Relaxed structures from a DFT study of Mo at the coincidence interface of Ru(0001) with Al-terminated α-Al2O3(0001)

They can include metastable forms and reference structures, such as a clean host or a free molecule. Learned potentials proposed many of the starting structures, and made any amorphous part.

A periodic cell (Al32MoO48Ru83), relaxed in r2SCAN with the first 28 atoms held:
164
Lattice="8.113 4.684 0 -8.113 4.684 0 0 0 24.559" pbc="T T T"
O 1.325 0.843 20.121
O 0.068 3.117 20.121
O 2.665 3.068 20.121
O -2.732 3.185 20.121
O 5.381 3.185 20.121
O -1.391 5.41 20.121
O 6.722 5.41 20.121
O -3.988 5.459 20.121
O 1.325 5.527 20.121
O 4.125 5.459 20.121
O 0.068 7.801 20.121
O 2.665 7.752 20.121
Al -1.352 2.343 20.735
Al -5.408 4.685 20.735
Al 2.705 4.685 20.735
Al -1.352 7.027 20.735
Ru 0.008 1.559 23.191
Ru 2.704 1.57 23.191
Ru -4.048 3.901 23.191
Ru -1.353 3.912 23.191
Ru 1.346 3.899 23.191
Ru 4.064 3.901 23.191
Ru 6.76 3.912 23.191
Ru -2.71 6.241 23.191
Ru 0.008 6.243 23.191
Ru 5.403 6.241 23.191
Ru 2.704 6.254 23.191
Ru 1.346 8.583 23.191
Ru 0.002 0.001 0.693
Ru -4.055 2.343 0.693
Ru -1.351 2.343 0.663
Ru 1.353 2.343 0.703
Ru 4.057 2.343 0.693
Ru -5.408 4.685 0.663
Ru -2.703 4.685 0.698
Ru 0.001 4.685 0.693
Ru 2.705 4.685 0.663
Ru 5.41 4.685 0.698
Ru -1.351 7.027 0.664
Ru 1.353 7.027 0.698
Ru 0 1.56 2.82
Ru 2.704 1.563 2.82
Ru -4.056 3.901 2.816
Ru -1.352 3.905 2.819
Ru 1.35 3.903 2.82
Ru 4.056 3.902 2.819
Ru 6.76 3.904 2.816
Ru -2.706 6.245 2.816
Ru 0 6.245 2.816
Ru 2.704 6.247 2.816
Ru 5.406 6.245 2.816
Ru 1.35 8.587 2.819
Ru -1.355 2.346 4.949
Ru 4.058 2.345 4.948
Ru -5.411 4.681 4.949
Ru -0.004 4.684 4.948
Ru 2.708 4.685 4.949
Ru 0.001 9.364 4.948
Ru -4.057 2.342 4.954
Ru 1.352 2.342 4.972
Ru -2.706 4.685 4.961
Ru 5.41 4.685 4.961
Ru -1.353 7.027 4.956
Ru 1.352 7.025 4.961
Ru -0.008 1.554 7.099
Ru -6.764 3.908 7.096
Ru -4.056 3.904 7.095
Ru -1.348 3.905 7.096
Ru 1.349 3.914 7.099
Ru 4.054 3.899 7.097
Ru 6.761 3.907 7.096
Ru -5.4 6.243 7.099
Ru -2.709 6.245 7.096
Ru 0.001 6.242 7.096
Ru 2.702 6.246 7.095
Ru 5.407 6.244 7.095
Ru -4.057 2.342 9.247
Ru -1.366 2.35 9.231
Mo 1.351 2.342 9.246
Ru 4.068 2.349 9.249
Ru -5.408 4.67 9.232
Ru -2.702 4.683 9.228
Ru -0.012 4.691 9.249
Ru 2.717 4.693 9.232
Ru 5.406 4.683 9.228
Ru -1.353 7.027 9.235
Ru 1.352 7.03 9.228
Ru -0.001 9.354 9.249
Ru -0.011 1.612 11.288
Ru -6.705 3.877 11.284
Ru -1.404 3.87 11.284
Ru 1.4 3.888 11.288
Ru 6.695 3.874 11.284
Ru -4.047 3.967 11.28
Ru 4.053 3.966 11.284
Ru -5.447 6.212 11.289
Ru -2.647 6.205 11.283
Ru 2.645 6.223 11.281
Ru 5.457 6.206 11.281
Ru 0.007 6.316 11.282
Al -0.002 0.002 13.284
Al -4.057 2.343 13.276
Al 4.056 2.341 13.284
Al 0.001 4.686 13.284
O 2.576 1.531 13.597
O 0.037 1.689 13.597
O 1.443 3.808 13.597
O -1.479 3.868 13.587
O 6.633 3.869 13.589
O -4.025 4.032 13.59
O 4.088 4.031 13.587
O -2.61 6.153 13.589
O 2.578 6.21 13.59
O 5.502 6.155 13.59
O 0.033 6.375 13.589
O 1.446 8.497 13.587
Al -1.351 2.342 14.576
Al -5.409 4.686 14.576
Al 2.703 4.684 14.576
Al -1.352 7.027 14.575
Al 1.352 2.343 14.842
Al -2.705 4.684 14.839
Al 5.408 4.686 14.839
Al 1.353 7.027 14.839
O -1.341 0.877 15.745
O -2.627 3.066 15.744
O -0.091 3.085 15.748
O -5.397 3.22 15.745
O 2.716 3.221 15.748
O -6.683 5.406 15.748
O -4.145 5.428 15.745
O 1.429 5.408 15.745
O 3.967 5.427 15.745
O -1.34 5.561 15.743
O -2.628 7.749 15.743
O -0.089 7.77 15.744
Al 0 0.001 16.7
Al -4.056 2.343 16.699
Al 4.057 2.343 16.7
Al 0 4.685 16.7
Al -1.351 2.343 17.191
Al -5.409 4.685 17.191
Al 2.705 4.684 17.191
Al -1.352 7.027 17.191
O 0.022 1.452 17.951
O 2.789 1.636 17.951
O -4.035 3.794 17.95
O 4.079 3.794 17.951
O 1.246 3.941 17.951
O -1.268 3.978 17.951
O 6.845 3.978 17.95
O 0.022 6.136 17.95
O -2.81 6.282 17.95
O 2.789 6.32 17.95
O 5.303 6.283 17.95
O 1.246 8.624 17.951
Al 1.352 2.343 19.023
Al -2.704 4.685 19.023
Al 5.409 4.685 19.023
Al 1.353 7.027 19.023
Al 0.001 0.001 19.279
Al -4.056 2.343 19.278
Al 4.057 2.343 19.279
Al 0.001 4.685 19.279

A periodic cell (Al32MoO48Ru83), relaxed in r2SCAN with the first 28 atoms held:
164
Lattice="8.113 4.684 0 -8.113 4.684 0 0 0 24.559" pbc="T T T"
O 1.325 0.843 20.121
O 0.068 3.117 20.121
O 2.665 3.068 20.121
O -2.732 3.185 20.121
O 5.381 3.185 20.121
O -1.391 5.41 20.121
O 6.722 5.41 20.121
O -3.988 5.459 20.121
O 1.325 5.527 20.121
O 4.125 5.459 20.121
O 0.068 7.801 20.121
O 2.665 7.752 20.121
Al -1.352 2.343 20.735
Al -5.408 4.685 20.735
Al 2.705 4.685 20.735
Al -1.352 7.027 20.735
Ru 0.008 1.559 23.191
Ru 2.704 1.57 23.191
Ru -4.048 3.901 23.191
Ru -1.353 3.912 23.191
Ru 1.346 3.899 23.191
Ru 4.064 3.901 23.191
Ru 6.76 3.912 23.191
Ru -2.71 6.241 23.191
Ru 0.008 6.243 23.191
Ru 5.403 6.241 23.191
Ru 2.704 6.254 23.191
Ru 1.346 8.583 23.191
Ru 0.001 0.001 0.693
Ru -4.055 2.344 0.693
Ru -1.351 2.343 0.666
Ru 1.353 2.343 0.699
Ru 4.058 2.343 0.693
Ru -5.408 4.685 0.663
Ru -2.703 4.685 0.699
Ru 0.001 4.685 0.693
Ru 2.705 4.685 0.662
Ru 5.41 4.685 0.699
Ru -1.351 7.027 0.663
Ru 1.353 7.027 0.699
Ru 0 1.56 2.82
Ru 2.705 1.562 2.816
Ru -4.056 3.902 2.819
Ru -1.353 3.904 2.82
Ru 1.35 3.903 2.819
Ru 4.056 3.901 2.816
Ru 6.76 3.905 2.819
Ru -2.707 6.246 2.816
Ru 0 6.245 2.816
Ru 2.703 6.247 2.816
Ru 5.407 6.245 2.82
Ru 1.351 8.586 2.816
Ru -4.059 2.345 4.948
Ru 0.003 4.684 4.948
Ru -0.002 9.365 4.948
Ru -1.353 2.342 4.966
Ru 1.354 2.346 4.955
Ru 4.056 2.342 4.953
Ru -5.41 4.685 4.955
Ru -2.709 4.684 4.954
Ru 2.705 4.685 4.955
Ru 5.41 4.68 4.955
Ru -1.352 7.025 4.955
Ru 1.352 7.026 4.961
Ru 0.007 1.554 7.099
Ru -6.763 3.907 7.096
Ru -4.055 3.899 7.095
Ru -1.35 3.914 7.098
Ru 1.347 3.905 7.096
Ru 4.054 3.904 7.095
Ru 6.764 3.908 7.095
Ru -5.409 6.244 7.095
Ru -2.704 6.247 7.095
Ru -0.003 6.242 7.096
Ru 2.707 6.245 7.096
Ru 5.398 6.243 7.099
Ru -4.07 2.349 9.249
Mo -1.353 2.342 9.247
Ru 1.366 2.349 9.23
Ru 4.056 2.342 9.246
Ru -5.406 4.683 9.229
Ru -2.717 4.693 9.23
Ru 0.011 4.692 9.249
Ru 2.702 4.683 9.229
Ru 5.408 4.669 9.229
Ru -1.352 7.03 9.229
Ru 1.352 7.026 9.233
Ru 0 9.355 9.249
Ru 0.019 1.611 11.287
Ru -6.7 3.868 11.282
Ru -1.404 3.896 11.287
Ru 1.4 3.863 11.284
Ru 6.702 3.884 11.284
Ru -4.044 3.966 11.284
Ru 4.054 3.966 11.28
Ru -5.462 6.213 11.281
Ru -2.649 6.216 11.28
Ru 2.642 6.212 11.283
Ru 5.441 6.205 11.286
Ru 0.001 6.316 11.283
Al 0.002 0.002 13.284
Al -4.056 2.341 13.284
Al 4.057 2.343 13.276
Al -0.001 4.685 13.284
O 2.578 1.528 13.591
O 0.03 1.69 13.596
O 1.446 3.812 13.587
O -1.477 3.866 13.595
O 6.635 3.869 13.587
O -4.023 4.031 13.587
O 4.091 4.031 13.591
O -2.611 6.153 13.591
O 2.578 6.21 13.589
O 5.505 6.157 13.596
O 0.033 6.374 13.589
O 1.448 8.496 13.589
Al -1.352 2.343 14.58
Al -5.407 4.686 14.575
Al 2.705 4.684 14.575
Al -1.352 7.027 14.575
Al 1.352 2.342 14.84
Al -2.703 4.684 14.84
Al 5.409 4.686 14.84
Al 1.353 7.027 14.839
O -1.341 0.877 15.748
O -2.627 3.067 15.748
O -0.087 3.085 15.748
O -5.396 3.219 15.743
O 2.716 3.22 15.745
O -6.683 5.407 15.745
O -4.145 5.427 15.745
O 1.429 5.407 15.743
O 3.967 5.428 15.745
O -1.339 5.562 15.745
O -2.626 7.75 15.745
O -0.088 7.771 15.743
Al 0.001 0.001 16.7
Al -4.056 2.343 16.7
Al 4.057 2.343 16.699
Al 0.001 4.685 16.7
Al -1.352 2.343 17.193
Al -5.408 4.685 17.19
Al 2.705 4.685 17.19
Al -1.352 7.027 17.19
O 0.022 1.452 17.952
O 2.789 1.636 17.95
O -4.035 3.794 17.951
O 4.079 3.794 17.95
O 1.247 3.941 17.951
O -1.267 3.978 17.951
O 6.846 3.977 17.951
O 0.022 6.136 17.95
O -2.81 6.282 17.95
O 2.789 6.32 17.95
O 5.303 6.282 17.951
O 1.247 8.624 17.95
Al 1.353 2.343 19.023
Al -2.704 4.685 19.023
Al 5.409 4.685 19.023
Al 1.353 7.027 19.023
Al 0.001 0.001 19.279
Al -4.056 2.343 19.279
Al 4.057 2.343 19.278
Al 0.001 4.685 19.279

A periodic cell (Al32MoO48Ru83), relaxed in r2SCAN with the first 28 atoms held:
164
Lattice="8.113 4.684 0 -8.113 4.684 0 0 0 24.559" pbc="T T T"
O 1.325 0.843 20.121
O 0.068 3.117 20.121
O 2.665 3.068 20.121
O -2.732 3.185 20.121
O 5.381 3.185 20.121
O -1.391 5.41 20.121
O 6.722 5.41 20.121
O -3.988 5.459 20.121
O 1.325 5.527 20.121
O 4.125 5.459 20.121
O 0.068 7.801 20.121
O 2.665 7.752 20.121
Al -1.352 2.343 20.735
Al -5.408 4.685 20.735
Al 2.705 4.685 20.735
Al -1.352 7.027 20.735
Ru 0.008 1.559 23.191
Ru 2.704 1.57 23.191
Ru -4.048 3.901 23.191
Ru -1.353 3.912 23.191
Ru 1.346 3.899 23.191
Ru 4.064 3.901 23.191
Ru 6.76 3.912 23.191
Ru -2.71 6.241 23.191
Ru 0.008 6.243 23.191
Ru 5.403 6.241 23.191
Ru 2.704 6.254 23.191
Ru 1.346 8.583 23.191
Ru 0.001 0.001 0.698
Ru -4.055 2.342 0.692
Ru -1.351 2.343 0.663
Ru 1.353 2.342 0.7
Ru 4.057 2.343 0.692
Ru -5.408 4.685 0.663
Ru -2.704 4.685 0.7
Ru 0.001 4.686 0.692
Ru 2.705 4.685 0.665
Ru 5.41 4.685 0.7
Ru -1.351 7.027 0.664
Ru 1.353 7.027 0.7
Ru 0 1.56 2.821
Ru 2.703 1.562 2.819
Ru -4.056 3.902 2.816
Ru -1.353 3.905 2.816
Ru 1.35 3.903 2.816
Ru 4.056 3.902 2.816
Ru 6.76 3.904 2.822
Ru -2.707 6.245 2.816
Ru 0 6.245 2.82
Ru 2.704 6.246 2.816
Ru 5.407 6.245 2.82
Ru 1.35 8.587 2.821
Ru -1.357 2.342 4.95
Ru -5.407 4.688 4.95
Ru -1.352 7.022 4.95
Ru -0.001 0 4.968
Ru 1.355 2.342 4.955
Ru 4.057 2.342 4.953
Ru -2.705 4.684 4.962
Ru -0.001 4.682 4.954
Ru 2.704 4.684 4.956
Ru 5.405 4.687 4.955
Ru 1.35 7.023 4.955
Ru 4.054 7.026 4.954
Ru -2.705 1.561 7.097
Ru -0.001 1.567 7.101
Ru 2.703 1.561 7.097
Ru -6.757 3.901 7.101
Ru -4.059 3.899 7.096
Ru -1.349 3.904 7.096
Ru 1.347 3.904 7.097
Ru 4.057 3.899 7.096
Ru 6.755 3.901 7.102
Ru -2.708 6.249 7.097
Ru -0.001 6.246 7.097
Ru 2.705 6.249 7.096
Ru -4.055 2.341 9.245
Ru -1.364 2.349 9.234
Ru 1.364 2.349 9.232
Ru 4.053 2.341 9.245
Ru -5.397 4.691 9.233
Ru -2.705 4.684 9.231
Ru -0.001 4.687 9.245
Ru 2.704 4.684 9.232
Ru 5.396 4.692 9.232
Ru -1.353 7.012 9.233
Ru 1.351 7.013 9.233
Mo 8.111 4.684 9.273
Ru 2.639 1.529 11.287
Ru 0.003 1.652 11.295
Ru -1.41 3.88 11.281
Ru 1.405 3.874 11.281
Ru 6.679 3.861 11.294
Ru -4.048 3.964 11.281
Ru 4.055 3.964 11.282
Ru -2.657 6.208 11.281
Ru 2.651 6.214 11.282
Ru 5.47 6.206 11.287
Ru 0.004 6.319 11.287
Ru 1.428 8.54 11.295
Al -0.001 0 13.257
Al -4.058 2.343 13.277
Al 4.057 2.343 13.277
Al -0.001 4.684 13.277
O 2.577 1.526 13.585
O 0.033 1.684 13.593
O 1.445 3.811 13.589
O -1.479 3.867 13.588
O 6.638 3.871 13.593
O -4.025 4.031 13.588
O 4.09 4.031 13.589
O -2.61 6.154 13.588
O 2.577 6.212 13.589
O 5.502 6.154 13.585
O 0.032 6.373 13.585
O 1.441 8.498 13.593
Al -1.352 2.341 14.575
Al -5.41 4.684 14.575
Al 2.704 4.684 14.575
Al -1.352 7.027 14.575
Al 1.351 2.341 14.839
Al -2.705 4.684 14.838
Al 5.409 4.684 14.839
Al 1.351 7.028 14.839
O -1.343 0.878 15.747
O -2.628 3.065 15.742
O -0.089 3.085 15.744
O -5.398 3.219 15.744
O 2.716 3.219 15.743
O -6.681 5.408 15.747
O -4.145 5.428 15.743
O 1.429 5.407 15.743
O 3.967 5.428 15.743
O -1.34 5.56 15.742
O -2.627 7.749 15.744
O -0.09 7.767 15.747
Al 0 0.001 16.697
Al -4.057 2.343 16.698
Al 4.057 2.342 16.698
Al 0 4.684 16.698
Al -1.352 2.342 17.191
Al -5.409 4.685 17.191
Al 2.704 4.685 17.191
Al -1.351 7.027 17.191
O -4.035 3.794 17.95
O 1.246 3.94 17.95
O -1.268 3.977 17.95
O -2.81 6.282 17.95
O 2.789 6.32 17.95
O 0.022 1.452 17.951
O 2.79 1.636 17.951
O 4.078 3.794 17.95
O 6.845 3.978 17.951
O 0.022 6.135 17.951
O 5.302 6.283 17.951
O 1.246 8.624 17.95
Al 1.352 2.343 19.023
Al -2.704 4.685 19.022
Al 5.409 4.685 19.023
Al 1.352 7.027 19.023
Al 0.001 0.001 19.278
Al -4.056 2.343 19.278
Al 4.057 2.343 19.278
Al 0.001 4.685 19.278

A periodic cell (Al32MoO48Ru83), relaxed in r2SCAN with the first 28 atoms held:
164
Lattice="8.113 4.684 0 -8.113 4.684 0 0 0 24.559" pbc="T T T"
O 1.325 0.843 20.121
O 0.068 3.117 20.121
O 2.665 3.068 20.121
O -2.732 3.185 20.121
O 5.381 3.185 20.121
O -1.391 5.41 20.121
O 6.722 5.41 20.121
O -3.988 5.459 20.121
O 1.325 5.527 20.121
O 4.125 5.459 20.121
O 0.068 7.801 20.121
O 2.665 7.752 20.121
Al -1.352 2.343 20.735
Al -5.408 4.685 20.735
Al 2.705 4.685 20.735
Al -1.352 7.027 20.735
Ru 0.008 1.559 23.191
Ru 2.704 1.57 23.191
Ru -4.048 3.901 23.191
Ru -1.353 3.912 23.191
Ru 1.346 3.899 23.191
Ru 4.064 3.901 23.191
Ru 6.76 3.912 23.191
Ru -2.71 6.241 23.191
Ru 0.008 6.243 23.191
Ru 5.403 6.241 23.191
Ru 2.704 6.254 23.191
Ru 1.346 8.583 23.191
Ru 0.003 0.001 0.693
Ru -4.054 2.342 0.693
Ru -1.351 2.342 0.662
Ru 1.355 2.344 0.701
Ru -5.407 4.685 0.664
Ru -2.701 4.685 0.699
Ru 0.003 4.684 0.697
Ru 2.706 4.684 0.664
Ru 5.411 4.684 0.7
Ru -4.053 7.026 0.692
Ru -1.35 7.026 0.663
Ru 1.355 7.027 0.698
Ru -2.703 1.56 2.816
Ru 0.002 1.559 2.819
Ru -6.76 3.902 2.816
Ru -4.053 3.901 2.818
Ru -1.35 3.903 2.819
Ru 1.354 3.902 2.819
Ru 4.06 3.9 2.819
Ru -5.405 6.246 2.819
Ru -2.703 6.244 2.816
Ru 0.003 6.245 2.818
Ru 2.706 6.247 2.818
Ru -1.349 8.587 2.818
Ru -4.052 2.341 4.955
Ru -1.347 2.341 4.952
Ru 1.357 2.341 4.962
Ru -8.108 4.683 4.954
Ru -5.404 4.682 4.955
Ru -2.7 4.683 4.961
Ru 0.005 4.682 4.956
Ru 2.709 4.683 4.956
Ru 5.415 4.683 4.961
Ru -4.052 7.025 4.952
Ru -1.347 7.025 4.955
Ru 1.357 7.025 4.959
Ru -2.7 1.56 7.097
Ru -0.001 1.558 7.093
Ru -6.757 3.903 7.096
Ru -4.05 3.899 7.092
Ru -1.346 3.897 7.094
Ru 1.355 3.903 7.099
Ru 4.067 3.891 7.093
Ru -5.392 6.245 7.092
Ru -2.699 6.244 7.098
Ru 0.011 6.245 7.093
Ru 2.707 6.251 7.093
Ru -1.344 8.585 7.092
Ru -4.045 2.342 9.241
Ru -1.346 2.342 9.236
Ru 1.363 2.342 9.225
Ru -5.4 4.677 9.226
Ru -2.696 4.682 9.23
Ru 2.713 4.679 9.225
Ru 5.422 4.684 9.225
Ru -1.343 7.024 9.231
Ru 1.358 7.025 9.234
Ru 0.008 9.362 9.241
Ru 0.01 4.681 9.252
Ru -4.045 7.022 9.251
Ru 0.004 1.618 11.279
Ru -6.701 3.869 11.279
Ru -1.395 3.87 11.294
Mo 1.414 3.866 11.264
Ru 6.713 3.875 11.287
Ru -4.045 3.964 11.287
Ru 4.082 3.959 11.285
Ru -5.446 6.207 11.284
Ru -2.642 6.208 11.282
Ru 2.656 6.225 11.279
Ru 5.467 6.209 11.28
Ru 0.018 6.303 11.294
Al 0 0.002 13.271
Al -4.054 2.347 13.272
Al -0.039 4.71 13.349
Al -4.053 7.026 13.265
O 1.434 3.83 13.535
O 2.578 1.535 13.591
O 0.032 1.691 13.589
O -1.501 3.861 13.594
O 6.633 3.878 13.598
O -4.028 4.034 13.597
O 4.086 4.03 13.589
O -2.609 6.156 13.596
O 2.579 6.218 13.587
O 5.498 6.153 13.595
O 0.03 6.4 13.594
O 1.446 8.503 13.593
Al -1.357 2.338 14.578
Al -5.412 4.69 14.577
Al 2.7 4.689 14.565
Al -1.359 7.04 14.582
Al 1.349 2.34 14.834
Al -2.715 4.685 14.846
Al 5.403 4.689 14.841
Al 1.351 7.038 14.84
O -0.086 3.097 15.728
O -5.401 3.224 15.749
O 2.707 3.224 15.733
O -6.687 5.411 15.745
O -4.15 5.43 15.749
O 1.418 5.407 15.726
O 3.959 5.428 15.746
O -1.339 5.559 15.737
O -2.631 7.754 15.749
O -1.344 0.882 15.752
O -2.629 3.066 15.752
O -0.092 7.772 15.753
Al -0.001 0.005 16.702
Al 4.052 2.346 16.699
Al -0.002 4.686 16.702
Al 4.052 7.028 16.701
Al -1.36 2.341 17.194
Al -5.41 4.686 17.194
Al 2.705 4.686 17.188
Al -1.352 7.032 17.196
O 0.02 1.457 17.949
O 2.787 1.638 17.949
O 4.075 3.794 17.948
O 1.246 3.942 17.946
O -1.268 3.978 17.948
O 0.021 6.136 17.949
O -2.811 6.283 17.949
O 2.784 6.32 17.948
O -4.036 3.794 17.952
O 6.844 3.981 17.953
O 5.297 6.282 17.953
O 1.244 8.627 17.952
Al 1.352 2.344 19.024
Al -2.704 4.685 19.025
Al 5.408 4.685 19.026
Al 1.352 7.027 19.025
Al 0 0.001 19.281
Al -4.057 2.343 19.281
Al 4.056 2.343 19.28
Al 0.001 4.685 19.281

A slab (Al32MoO48Ru83), relaxed in r2SCAN with the first 28 atoms held:
164
Lattice="8.113 4.684 0 -8.113 4.684 0 0 0 35.43" pbc="T T F"
O 1.324 0.843 13.208
O 0.068 3.117 13.208
O 2.665 3.068 13.208
O -2.732 3.185 13.208
O 5.381 3.185 13.208
O -1.392 5.41 13.208
O 6.721 5.41 13.208
O -3.989 5.459 13.208
O 1.324 5.527 13.208
O 4.124 5.459 13.208
O 0.068 7.801 13.208
O 2.665 7.752 13.208
Al -1.352 2.343 13.822
Al -5.409 4.685 13.822
Al 2.704 4.685 13.822
Al -1.352 7.027 13.822
Ru 0.008 1.559 16.278
Ru 2.703 1.57 16.278
Ru -4.049 3.901 16.278
Ru -1.353 3.912 16.278
Ru 1.346 3.899 16.278
Ru 4.064 3.901 16.278
Ru 6.76 3.912 16.278
Ru -2.711 6.241 16.278
Ru 0.008 6.243 16.278
Ru 5.402 6.241 16.278
Ru 2.703 6.254 16.278
Ru 1.346 8.583 16.278
Al 0 0.001 6.503
Al -4.057 2.343 6.503
Al 4.056 2.343 6.503
Al 0 4.685 6.503
O 2.594 1.544 6.694
O 0.039 1.667 6.694
O 1.423 3.818 6.694
O -1.462 3.886 6.694
O 6.651 3.886 6.694
O -4.018 4.009 6.694
O 4.095 4.008 6.695
O -2.633 6.16 6.694
O 2.595 6.227 6.694
O 5.48 6.161 6.694
O 0.039 6.35 6.694
O 1.423 8.502 6.694
Al -1.352 2.343 7.598
Al -5.409 4.685 7.598
Al 2.704 4.685 7.598
Al -1.352 7.027 7.598
Al 1.352 2.343 7.856
Al -2.704 4.685 7.856
Al 5.409 4.685 7.856
Al 1.352 7.027 7.856
O -1.351 0.883 8.862
O -2.617 3.071 8.862
O -0.089 3.074 8.862
O -5.407 3.225 8.862
O 2.706 3.225 8.862
O -6.673 5.413 8.862
O -4.146 5.416 8.862
O 1.44 5.413 8.862
O 3.967 5.416 8.862
O -1.351 5.567 8.862
O -2.617 7.755 8.862
O -0.089 7.758 8.862
Al 0 0.001 9.744
Al -4.056 2.343 9.745
Al 4.056 2.343 9.744
Al 0 4.685 9.744
Al -1.352 2.343 10.197
Al -5.409 4.685 10.197
Al 2.704 4.685 10.197
Al -1.352 7.027 10.197
O 0.01 1.455 11.061
O 2.792 1.625 11.061
O -4.046 3.797 11.061
O 4.066 3.797 11.061
O 1.254 3.949 11.061
O -1.264 3.966 11.061
O 6.849 3.966 11.061
O 0.01 6.139 11.061
O -2.802 6.291 11.061
O 2.792 6.309 11.061
O 5.311 6.291 11.061
O 1.254 8.633 11.061
Al 1.352 2.343 12.045
Al -2.704 4.685 12.045
Al 5.409 4.685 12.045
Al 1.352 7.027 12.045
Al 0 0.001 12.317
Al -4.057 2.343 12.318
Al 4.057 2.343 12.318
Al 0 4.685 12.317
Ru -4.052 2.342 18.33
Ru -1.349 2.342 18.305
Ru 1.357 2.342 18.334
Ru -8.109 4.685 18.335
Ru -5.405 4.685 18.305
Ru -2.7 4.685 18.336
Ru 0.004 4.686 18.33
Ru 2.708 4.685 18.308
Ru 5.413 4.686 18.333
Ru -4.053 7.027 18.33
Ru -1.348 7.027 18.305
Ru 1.356 7.027 18.334
Ru -2.698 1.561 20.465
Ru 0.007 1.561 20.465
Ru -6.755 3.903 20.465
Ru -4.049 3.903 20.46
Ru -1.346 3.905 20.46
Ru 1.358 3.904 20.46
Ru 4.063 3.903 20.46
Ru -5.403 6.246 20.465
Ru -2.699 6.244 20.46
Ru 0.007 6.245 20.465
Ru 2.711 6.245 20.46
Ru -1.346 8.588 20.465
Ru -4.047 2.342 22.603
Ru -1.347 2.343 22.593
Ru 1.366 2.343 22.598
Ru -8.103 4.684 22.618
Ru -5.396 4.687 22.594
Ru -2.695 4.684 22.604
Ru 0.01 4.683 22.603
Ru 2.714 4.684 22.6
Ru 5.415 4.687 22.598
Ru -4.046 7.026 22.603
Ru -1.341 7.021 22.594
Ru 1.361 7.022 22.597
Ru -2.688 1.56 24.742
Ru 0.013 1.57 24.734
Ru -6.741 3.899 24.735
Ru -4.046 3.903 24.743
Ru -1.338 3.902 24.743
Ru 1.364 3.902 24.743
Ru 4.071 3.903 24.743
Ru -5.398 6.244 24.742
Ru -2.691 6.247 24.743
Ru 0.013 6.248 24.742
Ru 2.716 6.247 24.743
Ru -1.347 8.583 24.733
Ru -4.039 2.342 26.879
Ru -1.345 2.345 26.883
Ru 1.378 2.345 26.885
Mo -8.097 4.685 26.916
Ru -5.386 4.692 26.883
Ru -2.688 4.685 26.884
Ru 0.017 4.686 26.879
Ru 2.721 4.685 26.883
Ru 5.419 4.692 26.885
Ru -4.041 7.027 26.88
Ru -1.332 7.018 26.883
Ru 1.366 7.018 26.886
Ru -2.687 1.563 28.93
Ru 0.018 1.569 28.941
Ru -6.737 3.901 28.941
Ru -4.031 3.905 28.923
Ru -1.338 3.91 28.923
Ru 1.375 3.91 28.923
Ru 4.067 3.906 28.924
Ru -5.39 6.247 28.93
Ru -2.689 6.239 28.924
Ru 0.018 6.246 28.93
Ru 2.725 6.24 28.923
Ru -1.34 8.585 28.941
